Relaxed structures from a DFT study of the aqueous cleavage of the Sn-O bond of Sn(OH)3-OSn(OH)3 (a cluster model of SnO2) by F⁻; 2 further explicit waters

They can include metastable forms and fragments. Learned potentials proposed many of the starting structures.

The reactants' complex (1 F, 10 H, 9 O and 2 Sn atoms, charge -1, singlet), relaxed in B3LYP-D4 in a continuum of water:
22
pbc="F F F"
O -1.706 -0.851 -0.408
Sn 0.01 -1.821 0.055
O 1.605 -1.309 -1.064
O 0.221 -2.823 1.774
O 0.605 -0.123 1.206
Sn 0.665 1.963 0.631
O 1.293 2.223 2.517
O 0.742 3.963 0.251
O -1.324 1.721 0.34
F -2.75 -1.19 -2.558
O 1.835 1.455 -0.903
O -0.524 -3.494 -0.968
H -1.664 0.115 -0.17
H 1.631 -1.814 -1.892
H -0.029 -3.753 1.653
H 1.434 3.168 2.692
H -2.301 -1.045 -1.654
H -1.719 2.493 -0.095
H 1.831 0.477 -1.037
H 0.402 -0.231 2.149
H -0.932 -3.264 -1.818
H 0.675 4.139 -0.701

The products' complex (1 F, 10 H, 9 O and 2 Sn atoms, charge -1, singlet), relaxed in B3LYP-D4 in a continuum of water:
22
pbc="F F F"
O 1.917 1.189 -3.129
Sn 0.381 0.521 -2.033
O -0.732 1.779 -0.916
O 1.819 0.879 -0.391
O 0.293 -1.413 -1.584
Sn -0.664 -0.742 2.128
O 0.52 -2.025 1.116
O -0.618 -0.507 4.119
O -1.998 0.305 1.08
F -2.035 -2.237 2.373
O 0.905 0.597 1.941
O -0.842 0.45 -3.658
H 1.674 1.191 -4.069
H -1.463 2.129 -1.452
H 1.446 0.765 0.575
H 0.138 -2.917 1.136
H 0.693 1.462 2.325
H -1.538 0.874 0.416
H 2.626 0.342 -0.448
H 0.446 -1.59 -0.623
H -1.687 0.026 -3.442
H -1.283 -1.079 4.536

An intermediate (1 F, 10 H, 9 O and 2 Sn atoms, charge -1, singlet), relaxed in B3LYP-D4 in a continuum of water:
22
pbc="F F F"
O -1.961 0.538 -3.336
Sn -1.347 0.365 -1.399
O -3.241 0.36 -0.741
O -0.433 -1.441 -1.6
O -0.88 0.126 0.69
Sn 0.972 -0.09 1.742
O 0.288 -1.791 2.602
O 1.559 1.532 0.651
O 0.364 0.954 3.371
F 2.883 -0.4 2.353
O 1.589 -1.403 0.013
O -0.111 1.925 -1.461
H -1.22 0.793 -3.908
H 2.377 -1.075 -0.452
H -0.32 -1.689 -2.531
H 0.497 -2.561 2.053
H 0.854 -1.479 -0.686
H 0.529 1.9 3.244
H -3.853 0.437 -1.491
H -1.586 -0.355 1.151
H 0.533 1.859 -0.708
H 2.506 1.495 0.444
